Relaxed structures from a DFT study of these cases:
- a full inhibitor layer of acetylacetone (enol) (bound by Hacac → C5H7O2* + ½ H2) on bare Mo(110)
- an inhibitor layer of acetylacetone (enol) (bound by Hacac → C5H7O2* + ½ H2) on bare Mo(110)

They can include metastable forms and reference structures, such as a clean host or a free molecule. Learned potentials proposed many of the starting structures, and made any amorphous part.

A slab (C25H35Mo88O10), relaxed in r2SCAN+rVV10 with the first 44 atoms held:
158
Lattice="12.9631 0 0 -6.1003 11.8623 0 0 0 27.5" pbc="T T F"
Mo 6.482 0 6
Mo 9.15 0.539 6
Mo 11.819 1.078 6
Mo 1.525 1.618 6
Mo 4.194 2.157 6
Mo 6.863 2.696 6
Mo 9.532 3.235 6
Mo -0.762 3.774 6
Mo 1.906 4.314 6
Mo 4.575 4.853 6
Mo 7.244 5.392 6
Mo -3.05 5.931 6
Mo -0.381 6.47 6
Mo 2.288 7.01 6
Mo 4.957 7.549 6
Mo 7.625 8.088 6
Mo -2.669 8.627 6
Mo 0 9.166 6
Mo 2.669 9.706 6
Mo 5.338 10.245 6
Mo -4.957 10.784 6
Mo -2.288 11.323 6
Mo 0 0 8.223
Mo 2.669 0.539 8.223
Mo 5.338 1.078 8.223
Mo 8.007 1.618 8.223
Mo 10.676 2.157 8.223
Mo 0.381 2.696 8.223
Mo 3.05 3.235 8.223
Mo 5.719 3.774 8.223
Mo 8.388 4.314 8.223
Mo -1.906 4.853 8.223
Mo 0.763 5.392 8.223
Mo 3.431 5.931 8.223
Mo 6.1 6.47 8.223
Mo 8.769 7.01 8.223
Mo -1.525 7.549 8.223
Mo 1.144 8.088 8.223
Mo 3.813 8.627 8.223
Mo 6.482 9.166 8.223
Mo -3.813 9.706 8.223
Mo -1.144 10.245 8.223
Mo 1.525 10.784 8.223
Mo 4.194 11.323 8.223
Mo 9.145 0.51 10.429
Mo 11.808 1.067 10.423
Mo 6.866 2.67 10.417
Mo 9.52 3.27 10.445
Mo -0.75 3.771 10.435
Mo 1.894 4.336 10.378
Mo 7.649 8.07 10.382
Mo -2.68 8.645 10.394
Mo 1.549 1.604 10.456
Mo 4.214 2.149 10.496
Mo 4.585 4.854 10.51
Mo 7.253 5.382 10.451
Mo -3.033 5.944 10.474
Mo -0.38 6.49 10.49
Mo 2.277 7.031 10.508
Mo 4.963 7.545 10.452
Mo -0.005 9.183 10.497
Mo 2.67 9.7 10.52
Mo 5.356 10.235 10.46
Mo -4.959 10.796 10.493
Mo -2.284 11.318 10.451
Mo 0.394 11.85 10.482
Mo 12.902 0.106 12.61
Mo 5.235 1.106 12.617
Mo 8.053 1.631 12.647
Mo 10.699 2.134 12.555
Mo 0.39 2.8 12.57
Mo 2.896 3.253 12.638
Mo 8.371 4.287 12.618
Mo 3.527 5.833 12.621
Mo 6.175 6.547 12.638
Mo 8.828 6.934 12.615
Mo -1.582 7.716 12.635
Mo 3.805 8.659 12.642
Mo 6.477 9.045 12.6
Mo -3.835 9.744 12.579
Mo 2.579 0.587 12.722
Mo 0.773 5.445 12.666
Mo 1.136 8.061 12.728
Mo -1.145 10.291 12.672
Mo 1.469 10.841 12.688
Mo 4.183 11.302 12.681
Mo 5.893 3.738 12.753
Mo -1.696 4.869 12.766
O -1.341 3.183 14.133
O 9.674 5.47 14.078
O 8.783 0.075 14.172
O 4.912 6.347 14.235
O 5.704 11.185 14.197
O 1.331 0.286 14.348
O 5.139 2.398 14.277
O 0.775 6.557 14.348
O 2.558 8.477 14.377
C 3.766 4.312 14.492
C 5.133 4.959 14.52
C 7.65 9.76 14.458
O 0.271 10.311 14.53
C -4.313 10.847 14.521
C 9.348 2.416 14.556
C 3.833 2.843 14.614
C -0.51 5.965 14.61
C -2.96 6.752 14.619
C 6.177 9.933 14.59
C 8.397 1.316 14.733
C 10.787 2.172 14.674
C -1.524 7.053 14.704
H 8.953 3.358 14.961
H 7.958 8.909 15.052
H 3.031 4.768 15.165
H -2.465 11.353 15.413
H -1.291 7.809 15.464
H 8.086 6.98 15.615
H -2.922 9.685 15.627
C -3.308 10.703 15.618
H 6.532 0.845 15.671
H -0.551 1.224 15.7
H 0.346 4.312 15.745
C 2.36 8.407 15.662
C 5.884 4.814 15.828
H 6.87 5.278 15.768
C 9.154 7.013 15.84
C 0.439 10.035 15.786
H 3.307 1.194 15.911
C 7.51 1.239 15.924
C 11.369 1.494 15.868
C 3.296 2.276 15.896
C -0.378 5.121 15.866
C 5.568 9.487 15.886
H 4.485 9.611 15.854
H 2.261 2.592 16.036
H 4.055 7.143 15.958
H 10.809 0.591 16.106
H 6.015 3.762 16.071
H -1.338 4.681 16.137
H 5.803 8.442 16.088
H 7.375 2.238 16.337
H -3.573 7.971 16.3
C 1.41 9.181 16.305
H 2.524 6.512 16.548
C 3.136 7.417 16.463
H -0.939 11.547 16.489
H 5.321 5.29 16.643
H 9.37 6.23 16.579
H -3.729 10.943 16.606
H 7.972 0.609 16.696
H 11.31 2.177 16.726
H 3.892 2.644 16.742
H -0.052 5.776 16.685
H 5.952 10.102 16.711
C -0.491 10.616 16.816
H -1.292 9.914 17.06
H 1.374 9.053 17.38
H 3.337 7.786 17.469
H 0.067 10.802 17.734

A slab (C30H42Mo88O12), relaxed in r2SCAN+rVV10 with the first 44 atoms held:
172
Lattice="12.9631 0 0 -6.1003 11.8623 0 0 0 27.5" pbc="T T F"
Mo 6.482 0 6
Mo 9.15 0.539 6
Mo 11.819 1.078 6
Mo 1.525 1.618 6
Mo 4.194 2.157 6
Mo 6.863 2.696 6
Mo 9.532 3.235 6
Mo -0.762 3.774 6
Mo 1.906 4.314 6
Mo 4.575 4.853 6
Mo 7.244 5.392 6
Mo -3.05 5.931 6
Mo -0.381 6.47 6
Mo 2.288 7.01 6
Mo 4.957 7.549 6
Mo 7.625 8.088 6
Mo -2.669 8.627 6
Mo 0 9.166 6
Mo 2.669 9.706 6
Mo 5.338 10.245 6
Mo -4.957 10.784 6
Mo -2.288 11.323 6
Mo 0 0 8.223
Mo 2.669 0.539 8.223
Mo 5.338 1.078 8.223
Mo 8.007 1.618 8.223
Mo 10.676 2.157 8.223
Mo 0.381 2.696 8.223
Mo 3.05 3.235 8.223
Mo 5.719 3.774 8.223
Mo 8.388 4.314 8.223
Mo -1.906 4.853 8.223
Mo 0.763 5.392 8.223
Mo 3.431 5.931 8.223
Mo 6.1 6.47 8.223
Mo 8.769 7.01 8.223
Mo -1.525 7.549 8.223
Mo 1.144 8.088 8.223
Mo 3.813 8.627 8.223
Mo 6.482 9.166 8.223
Mo -3.813 9.706 8.223
Mo -1.144 10.245 8.223
Mo 1.525 10.784 8.223
Mo 4.194 11.323 8.223
Mo 6.844 2.679 10.444
Mo 1.882 4.321 10.359
Mo -0.407 6.489 10.449
Mo 2.255 7.003 10.43
Mo 4.963 7.524 10.444
Mo 2.687 9.708 10.446
Mo 5.336 10.24 10.356
Mo 0.37 11.852 10.435
Mo 9.144 0.559 10.492
Mo 11.812 1.087 10.47
Mo 1.541 1.594 10.455
Mo 4.196 2.161 10.468
Mo 9.533 3.23 10.453
Mo -0.749 3.774 10.457
Mo 4.584 4.861 10.481
Mo 7.271 5.393 10.464
Mo -3.047 5.927 10.455
Mo 7.648 8.075 10.484
Mo -2.673 8.629 10.468
Mo -0.011 9.152 10.489
Mo -4.934 10.796 10.486
Mo -2.252 11.332 10.483
Mo 6.457 9.173 12.507
Mo 8.013 1.611 12.61
Mo 10.646 2.213 12.634
Mo 2.928 3.274 12.553
Mo 8.311 4.35 12.613
Mo -1.951 4.804 12.598
Mo 0.788 5.41 12.622
Mo 3.368 5.894 12.607
Mo 1.225 8.135 12.601
Mo 3.768 8.618 12.565
Mo 1.514 10.734 12.623
Mo 6.841 11.85 12.624
Mo 2.623 0.581 12.687
Mo 5.367 1.103 12.732
Mo 0.345 2.781 12.654
Mo 5.799 3.789 12.701
Mo 6.027 6.48 12.718
Mo -1.557 7.572 12.685
Mo -3.727 9.706 12.696
Mo 4.333 11.279 12.684
Mo 8.774 7.015 12.778
Mo -1.117 10.27 12.796
O 0.048 6.948 13.982
O 9.405 1.668 14.241
O 4.161 9.739 14.237
O 1.309 0.522 14.265
O 5.15 2.547 14.284
O 4.647 6.519 14.251
O 8.609 8.432 14.331
C 3.684 4.379 14.386
O 8.59 5.504 14.398
C 7.169 10.282 14.392
O -0.73 11.67 14.428
C 3.811 2.922 14.548
C 4.984 5.155 14.544
O -1.521 9.055 14.525
C -4.482 11.021 14.516
C 9.786 0.345 14.569
C 0.21 5.669 14.648
C 7.273 8.829 14.563
C 2.826 9.898 14.612
C 2.476 11.306 14.563
O -0.251 2.781 14.733
C -1.132 4.992 14.784
H 2.912 4.782 15.035
H 6.381 10.719 15.01
H 7.578 3.433 15.295
H 1.686 11.586 15.26
C -0.903 3.679 15.35
H -1.826 5.545 15.424
H 11.543 0.831 15.729
C 8.657 5.189 15.682
H 1.934 6.374 15.731
H 3.006 8.056 15.654
C -0.429 11.545 15.686
C 10.586 0.321 15.848
H 3.337 1.255 15.82
H 6.789 1.501 15.793
C 3.192 2.328 15.779
H 2.115 2.504 15.774
H 9.226 3.142 15.768
H 6.684 7.184 15.809
C 6.619 8.262 15.782
H 5.567 8.546 15.796
H 1.395 8.791 15.812
C 2.461 8.995 15.759
C -1.152 9.177 15.763
C 1.034 5.785 15.898
C -3.865 10.854 15.885
C 8.362 3.769 15.982
C 5.479 5.016 15.967
H -2.876 11.29 15.964
H -3.781 9.796 16.127
H 5.569 3.963 16.223
H 1.338 4.791 16.232
H 6.436 5.484 16.164
H -1.601 7.125 16.177
H 4.677 11.156 16.16
H 8.987 7.165 16.268
C -0.591 10.324 16.318
C 6.179 0.87 16.439
H 10.017 0.816 16.647
H 4.735 5.476 16.631
C 8.912 6.149 16.625
H -4.52 11.337 16.622
H 3.619 2.778 16.686
H 0.469 6.243 16.717
C -1.434 8.057 16.699
H 7.102 8.655 16.686
H 2.767 9.467 16.703
H 5.357 1.491 16.797
C -1.26 3.428 16.779
H 11.732 2.374 17.037
H 8.08 3.631 17.023
H 10.753 3.876 17.072
H 6.759 0.541 17.301
H -2.335 8.291 17.271
H -0.5 3.944 17.378
H -0.624 7.947 17.422
H -0.329 10.275 17.367
C 8.995 5.91 18.045
H 8.706 8.057 18.416
O 9.132 4.802 18.571
C 8.906 7.128 18.95
H -3.13 7.226 19.518
H 8.108 6.956 19.675

A slab (C20H28Mo88O8), relaxed in r2SCAN+rVV10 with the first 44 atoms held:
144
Lattice="12.9631 0 0 -6.1003 11.8623 0 0 0 27.5" pbc="T T F"
Mo 6.482 0 6
Mo 9.15 0.539 6
Mo 11.819 1.078 6
Mo 1.525 1.618 6
Mo 4.194 2.157 6
Mo 6.863 2.696 6
Mo 9.532 3.235 6
Mo -0.762 3.774 6
Mo 1.906 4.314 6
Mo 4.575 4.853 6
Mo 7.244 5.392 6
Mo -3.05 5.931 6
Mo -0.381 6.47 6
Mo 2.288 7.01 6
Mo 4.957 7.549 6
Mo 7.625 8.088 6
Mo -2.669 8.627 6
Mo 0 9.166 6
Mo 2.669 9.706 6
Mo 5.338 10.245 6
Mo -4.957 10.784 6
Mo -2.288 11.323 6
Mo 0 0 8.223
Mo 2.669 0.539 8.223
Mo 5.338 1.078 8.223
Mo 8.007 1.618 8.223
Mo 10.676 2.157 8.223
Mo 0.381 2.696 8.223
Mo 3.05 3.235 8.223
Mo 5.719 3.774 8.223
Mo 8.388 4.314 8.223
Mo -1.906 4.853 8.223
Mo 0.763 5.392 8.223
Mo 3.431 5.931 8.223
Mo 6.1 6.47 8.223
Mo 8.769 7.01 8.223
Mo -1.525 7.549 8.223
Mo 1.144 8.088 8.223
Mo 3.813 8.627 8.223
Mo 6.482 9.166 8.223
Mo -3.813 9.706 8.223
Mo -1.144 10.245 8.223
Mo 1.525 10.784 8.223
Mo 4.194 11.323 8.223
Mo 9.156 0.517 10.423
Mo 11.816 1.071 10.438
Mo 6.863 2.674 10.43
Mo -0.75 3.768 10.443
Mo 1.894 4.338 10.386
Mo 7.631 8.068 10.418
Mo -2.691 8.634 10.39
Mo -2.268 11.323 10.448
Mo 1.556 1.609 10.459
Mo 4.215 2.156 10.503
Mo 9.525 3.267 10.451
Mo 4.583 4.855 10.509
Mo 7.258 5.387 10.451
Mo -3.038 5.942 10.488
Mo -0.388 6.486 10.499
Mo 2.272 7.007 10.459
Mo 4.969 7.543 10.46
Mo -0.007 9.165 10.475
Mo 2.674 9.701 10.488
Mo 5.36 10.252 10.453
Mo -4.959 10.806 10.499
Mo 0.402 11.857 10.461
Mo 3.735 8.591 12.544
Mo 0.009 0.074 12.613
Mo 10.693 2.118 12.574
Mo 0.403 2.791 12.578
Mo 2.904 3.264 12.648
Mo 8.362 4.303 12.609
Mo 3.469 5.89 12.641
Mo 8.824 6.947 12.643
Mo 6.519 9.078 12.646
Mo -3.808 9.744 12.586
Mo -1.13 10.328 12.603
Mo 1.47 10.759 12.632
Mo 2.608 0.563 12.741
Mo 5.265 1.088 12.657
Mo 8.059 1.613 12.652
Mo 5.898 3.764 12.733
Mo 0.751 5.454 12.669
Mo 6.131 6.513 12.688
Mo -1.604 7.718 12.651
Mo 1.147 8.121 12.698
Mo 4.193 11.317 12.666
Mo -1.694 4.84 12.775
O 9.69 5.451 14.085
O 5.79 10.878 14.06
O 2.65 11.857 14.13
O -1.391 3.135 14.196
O 5.16 2.467 14.267
O 4.808 6.477 14.268
O 0.842 6.626 14.323
O 1.409 0.217 14.393
C 3.775 4.381 14.479
C 5.112 5.1 14.519
C 9.312 2.308 14.63
C 3.861 2.915 14.618
C -0.416 5.987 14.619
C -2.912 6.712 14.647
C 7.79 9.693 14.608
C -4.19 10.791 14.599
C 8.355 1.207 14.74
C 10.759 2.084 14.694
C -1.479 7.023 14.707
C 6.334 9.751 14.681
H 8.922 3.247 15.039
H 3.037 4.835 15.154
H 8.152 8.836 15.154
H -1.257 7.809 15.437
H -2.277 11.327 15.457
H 6.605 0.352 15.61
H -0.537 1.063 15.576
H 4.484 9.138 15.551
H 0.496 4.339 15.71
H 8.165 6.951 15.702
H -2.767 9.675 15.742
C -3.14 10.697 15.683
C 11.388 1.31 15.803
C 5.863 4.961 15.826
H 6.809 5.501 15.793
C 5.541 9.216 15.826
C 7.412 1.036 15.881
H 3.349 1.245 15.88
C 3.332 2.328 15.893
C -0.239 5.133 15.86
C 9.239 6.957 15.896
H 10.837 0.386 15.983
H 2.298 2.64 16.048
H 6.076 3.914 16.033
H -1.184 4.669 16.143
H 5.885 8.217 16.093
H 6.972 1.993 16.154
H -3.452 7.893 16.379
H 5.252 5.366 16.644
H 9.459 6.146 16.602
H 11.361 1.909 16.723
H 3.934 2.678 16.742
H 0.098 5.779 16.681
H 5.625 9.869 16.705
H -3.551 10.983 16.661
H 7.941 0.631 16.754
